Relaxed structures: Os(0001) on LiTaO3(11−20) (lithium niobate structure)

The metal film is strained to fit the substrate, and the learned potential PET-MAD placed it. DFT then relaxed the substrate's upper half and the film's two nearest planes, with the rest of the film rigid.

The interface (24 Li, 72 O, 72 Os and 24 Ta atoms), relaxed in r2SCAN+rVV10:
192
Lattice="0.4814 5.4349 0 -22.4379 0 0 0 0 29.6526" pbc="T T F"
Li -21.18 3.917 5.5
Li -13.7 3.917 5.5
Li -6.221 3.917 5.5
O -20.424 0.146 5.868
O -12.945 0.146 5.868
O -5.466 0.146 5.868
O -22.164 2.365 6.185
O -14.685 2.365 6.185
O -7.205 2.365 6.185
O -15.05 4.885 6.548
O -7.571 4.885 6.548
O -0.091 4.885 6.548
Ta -21.624 0.72 7.097
Ta -14.144 0.72 7.097
Ta -6.665 0.72 7.097
O -17.7 3.482 7.128
O -10.221 3.482 7.128
O -2.741 3.482 7.128
Li -18.512 5.169 7.16
Li -11.033 5.169 7.16
Li -3.553 5.169 7.16
Ta -15.924 3.341 7.436
Ta -8.445 3.341 7.436
Ta -0.966 3.341 7.436
O -15.87 1.531 8.319
O -8.391 1.531 8.319
O -0.912 1.531 8.319
O -20.275 4.712 8.332
O -12.796 4.712 8.332
O -5.316 4.712 8.332
Li -19.255 3.025 8.436
Li -11.776 3.025 8.436
Li -4.297 3.025 8.436
O -20.706 1.802 8.541
O -13.227 1.802 8.541
O -5.748 1.802 8.541
O -15.602 4.174 9.078
O -8.123 4.174 9.078
O -0.644 4.174 9.078
O -18.368 0.478 9.152
O -10.889 0.478 9.152
O -3.409 0.478 9.152
Ta -20.294 0.293 9.916
Ta -12.814 0.293 9.916
Ta -5.335 0.293 9.916
Ta -16.628 0.529 9.919
Ta -9.149 0.529 9.919
Ta -1.669 0.529 9.919
Li -22.119 2.681 9.97
Li -14.639 2.681 9.97
Li -7.16 2.681 9.97
O -22.096 0.518 10.551
O -14.617 0.518 10.551
O -7.137 0.518 10.551
O -16.754 2.179 10.812
O -9.275 2.179 10.812
O -1.796 2.179 10.812
O -12.002 4.038 10.8
O -4.412 4.132 10.833
O -19.381 4.139 10.868
O -4.679 1.452 11.442
O -12.223 1.331 11.491
O -19.648 1.422 11.467
O -16.591 4.931 11.531
O -9.041 4.95 11.527
O -1.557 4.976 11.537
O -14.414 3.054 11.848
O -21.829 3.265 11.829
O -6.88 3.265 11.789
Li -7.58 0.014 12.439
Li -3.717 0.006 12.449
Ta -20.013 3.031 12.394
Ta -12.507 3.075 12.431
Ta -5.078 3.051 12.384
Ta -16.275 3.24 12.41
Li -11.064 0.108 12.502
Li -0.097 0.066 12.487
Li -14.249 0.763 12.517
Ta -8.795 3.078 12.475
Ta -1.354 3.182 12.473
Li -18.248 5.397 12.477
O -10.648 3.173 13.056
O -18.123 3.252 13.063
O -3.166 3.314 13.052
O -5.299 4.958 13.285
O -15.917 1.455 13.405
O -8.37 1.514 13.375
O -0.868 1.631 13.448
O -12.895 4.685 13.419
O -20.262 4.911 13.386
O -13.041 1.894 14.036
O -0.699 4.409 14.029
O -20.392 2.215 14.133
O -5.517 2.233 14.088
O -15.777 4.133 14.101
O -8.175 4.191 14.052
O -10.88 0.382 14.416
O -3.409 0.645 14.353
O -18.363 0.511 14.47
Li -7.459 2.52 14.847
Ta -20.286 0.403 14.927
Ta -5.317 0.359 14.891
Ta -16.461 0.476 14.875
Li -10.867 2.546 14.861
Li -3.518 2.774 14.883
Li 0.059 2.812 14.946
Li -18.297 2.906 14.936
Li -13.957 3.484 14.87
Ta -1.661 0.555 15.138
Ta -12.662 0.231 15.194
Ta -9.133 0.183 15.298
O -14.655 0.046 15.64
O -7.15 0.497 15.596
O -22.065 0.833 15.642
O -11.982 3.806 15.648
O -9.258 2.071 15.702
O -1.808 2.457 15.658
O -4.361 4.192 15.722
O -16.692 2.164 15.931
O -19.443 4.162 15.934
Os -2.14 0.073 17.71
Os -7.089 0.485 17.712
Os -12.073 0.869 17.697
Os -16.985 1.145 17.715
Os -21.994 1.304 17.717
Os -4.557 1.647 17.72
Os -9.45 2.045 17.706
Os -19.453 2.663 17.706
Os -1.918 2.792 17.669
Os -11.834 3.565 17.673
Os -16.787 3.738 17.72
Os -4.266 4.35 17.72
Os -9.198 4.711 17.699
Os -14.186 5.081 17.715
Os -19.141 5.238 17.714
Os -14.386 2.308 17.789
Os -6.84 3.185 17.771
Os -21.812 4.062 17.78
Os -20.33 1.29 19.747
Os -17.496 5.222 19.747
Os -0.531 0.078 19.799
Os -5.458 0.384 19.782
Os -10.426 0.699 19.783
Os -15.404 1 19.791
Os -2.889 1.571 19.783
Os -7.836 1.903 19.774
Os -12.772 2.23 19.789
Os -17.787 2.498 19.792
Os -0.291 2.772 19.768
Os -5.223 3.091 19.789
Os -10.211 3.426 19.79
Os -15.152 3.734 19.775
Os -20.124 4.012 19.805
Os -2.646 4.281 19.784
Os -7.595 4.625 19.785
Os -12.537 4.946 19.773
Os -2.158 0.176 21.891
Os -7.118 0.478 21.891
Os -12.077 0.78 21.891
Os -17.037 1.082 21.891
Os -21.996 1.383 21.891
Os -4.518 1.685 21.891
Os -9.477 1.987 21.891
Os -14.437 2.289 21.891
Os -19.396 2.591 21.891
Os -1.918 2.893 21.891
Os -6.877 3.195 21.891
Os -11.837 3.497 21.891
Os -16.796 3.799 21.891
Os -21.756 4.101 21.891
Os -4.277 4.403 21.891
Os -9.237 4.705 21.891
Os -14.196 5.007 21.891
Os -19.156 5.309 21.891
Os -0.505 0.075 24.047
Os -5.465 0.377 24.047
Os -10.424 0.679 24.047
Os -15.384 0.981 24.047
Os -20.343 1.283 24.047
Os -2.865 1.585 24.047
Os -7.824 1.887 24.047
Os -12.784 2.189 24.047
Os -17.743 2.491 24.047
Os -0.265 2.792 24.047
Os -5.224 3.095 24.047
Os -10.184 3.396 24.047
Os -15.143 3.698 24.047
Os -20.102 4 24.047
Os -2.624 4.302 24.047
Os -7.584 4.604 24.047
Os -12.543 4.906 24.047
Os -17.502 5.208 24.047

The substrate's slab alone (24 Li, 72 O and 24 Ta atoms), relaxed in r2SCAN+rVV10:
120
Lattice="0.4814 5.4349 0 -22.4379 0 0 0 0 29.6526" pbc="T T F"
Li -21.18 3.917 5.5
Li -13.7 3.917 5.5
Li -6.221 3.917 5.5
O -20.424 0.146 5.868
O -12.945 0.146 5.868
O -5.466 0.146 5.868
O -22.164 2.365 6.185
O -14.685 2.365 6.185
O -7.205 2.365 6.185
O -15.05 4.885 6.548
O -7.571 4.885 6.548
O -0.091 4.885 6.548
Ta -21.624 0.72 7.097
Ta -14.144 0.72 7.097
Ta -6.665 0.72 7.097
O -17.7 3.482 7.128
O -10.221 3.482 7.128
O -2.741 3.482 7.128
Li -18.512 5.169 7.16
Li -11.033 5.169 7.16
Li -3.553 5.169 7.16
Ta -15.924 3.341 7.436
Ta -8.445 3.341 7.436
Ta -0.966 3.341 7.436
O -15.87 1.531 8.319
O -8.391 1.531 8.319
O -0.912 1.531 8.319
O -20.275 4.712 8.332
O -12.796 4.712 8.332
O -5.316 4.712 8.332
Li -19.255 3.025 8.436
Li -11.776 3.025 8.436
Li -4.297 3.025 8.436
O -20.706 1.802 8.541
O -13.227 1.802 8.541
O -5.748 1.802 8.541
O -15.602 4.174 9.078
O -8.123 4.174 9.078
O -0.644 4.174 9.078
O -18.368 0.478 9.152
O -10.889 0.478 9.152
O -3.409 0.478 9.152
Ta -20.294 0.293 9.916
Ta -12.814 0.293 9.916
Ta -5.335 0.293 9.916
Ta -16.628 0.529 9.919
Ta -9.149 0.529 9.919
Ta -1.669 0.529 9.919
Li -22.119 2.681 9.97
Li -14.639 2.681 9.97
Li -7.16 2.681 9.97
O -22.096 0.518 10.551
O -14.617 0.518 10.551
O -7.137 0.518 10.551
O -16.754 2.179 10.812
O -9.275 2.179 10.812
O -1.796 2.179 10.812
O -19.425 4.167 10.91
O -11.946 4.167 10.91
O -4.467 4.167 10.91
O -19.641 1.414 11.465
O -12.161 1.414 11.465
O -4.682 1.414 11.465
O -16.593 4.931 11.518
O -9.114 4.931 11.518
O -1.635 4.931 11.518
O -21.842 3.254 11.838
O -14.363 3.254 11.838
O -6.883 3.254 11.838
Li -18.375 5.263 12.311
Li -10.895 5.263 12.311
Li -3.416 5.263 12.311
Li -21.87 5.401 12.387
Li -14.39 5.401 12.387
Li -6.911 5.401 12.387
Ta -20.051 2.931 12.514
Ta -12.572 2.931 12.514
Ta -5.092 2.931 12.514
Ta -16.314 3.245 12.47
Ta -8.835 3.245 12.47
Ta -1.356 3.245 12.47
O -18.124 3.2 13.117
O -10.645 3.2 13.117
O -3.166 3.2 13.117
O -15.866 1.451 13.286
O -8.387 1.451 13.286
O -0.908 1.451 13.286
O -20.175 4.856 13.346
O -12.696 4.856 13.346
O -5.216 4.856 13.346
O -15.699 4.259 13.993
O -8.219 4.259 13.993
O -0.74 4.259 13.993
O -20.547 2.127 14.15
O -13.068 2.127 14.15
O -5.589 2.127 14.15
O -18.332 0.661 14.922
Ta -16.366 0.734 14.926
O -10.853 0.661 14.922
Ta -8.887 0.734 14.926
O -3.374 0.661 14.922
Ta -1.408 0.734 14.926
Ta -20.285 0.122 15.025
Ta -12.805 0.122 15.025
Ta -5.326 0.122 15.025
Li -22.116 3.187 15.246
Li -14.637 3.187 15.246
Li -7.158 3.187 15.246
Li -18.198 2.835 15.277
Li -10.719 2.835 15.277
Li -3.24 2.835 15.277
O -22.104 0.234 15.699
O -14.625 0.234 15.699
O -7.146 0.234 15.699
O -16.363 2.306 15.828
O -8.883 2.306 15.828
O -1.404 2.306 15.828
O -19.39 4.094 15.952
O -11.911 4.094 15.952
O -4.431 4.094 15.952

The strained film alone (72 Os atoms), relaxed in r2SCAN+rVV10:
72
Lattice="0.4814 5.4349 0 -22.4379 0 0 0 0 29.6526" pbc="T T F"
Os -19.312 0.143 18.32
Os -1.834 0.445 18.32
Os -6.793 0.747 18.32
Os -11.753 1.049 18.32
Os -16.712 1.35 18.32
Os -21.672 1.652 18.32
Os -4.193 1.954 18.32
Os -9.153 2.256 18.32
Os -14.112 2.558 18.32
Os -19.072 2.86 18.32
Os -1.593 3.162 18.32
Os -6.553 3.464 18.32
Os -11.512 3.766 18.32
Os -16.471 4.068 18.32
Os -21.431 4.37 18.32
Os -3.953 4.672 18.32
Os -8.912 4.974 18.32
Os -13.871 5.276 18.32
Os -17.671 0.052 20.367
Os -0.193 0.354 20.367
Os -5.152 0.656 20.367
Os -10.112 0.958 20.367
Os -15.071 1.26 20.367
Os -20.031 1.562 20.367
Os -2.552 1.864 20.367
Os -7.512 2.165 20.367
Os -12.471 2.467 20.367
Os -17.431 2.769 20.367
Os 0.048 3.071 20.367
Os -4.912 3.373 20.367
Os -9.871 3.675 20.367
Os -14.831 3.977 20.367
Os -19.79 4.279 20.367
Os -2.312 4.581 20.367
Os -7.271 4.883 20.367
Os -12.231 5.185 20.367
Os -19.307 0.136 22.477
Os -1.828 0.438 22.477
Os -6.788 0.74 22.477
Os -11.747 1.042 22.477
Os -16.707 1.344 22.477
Os -21.666 1.646 22.477
Os -4.188 1.948 22.477
Os -9.147 2.25 22.477
Os -14.107 2.552 22.477
Os -19.066 2.854 22.477
Os -1.588 3.156 22.477
Os -6.547 3.458 22.477
Os -11.507 3.76 22.477
Os -16.466 4.062 22.477
Os -21.426 4.364 22.477
Os -3.947 4.666 22.477
Os -8.907 4.968 22.477
Os -13.866 5.269 22.477
Os -17.654 0.036 24.633
Os -0.175 0.338 24.633
Os -5.135 0.64 24.633
Os -10.094 0.942 24.633
Os -15.054 1.244 24.633
Os -20.013 1.546 24.633
Os -2.535 1.847 24.633
Os -7.494 2.149 24.633
Os -12.454 2.451 24.633
Os -17.413 2.753 24.633
Os 0.065 3.055 24.633
Os -4.894 3.357 24.633
Os -9.854 3.659 24.633
Os -14.813 3.961 24.633
Os -19.772 4.263 24.633
Os -2.294 4.565 24.633
Os -7.253 4.867 24.633
Os -12.213 5.169 24.633
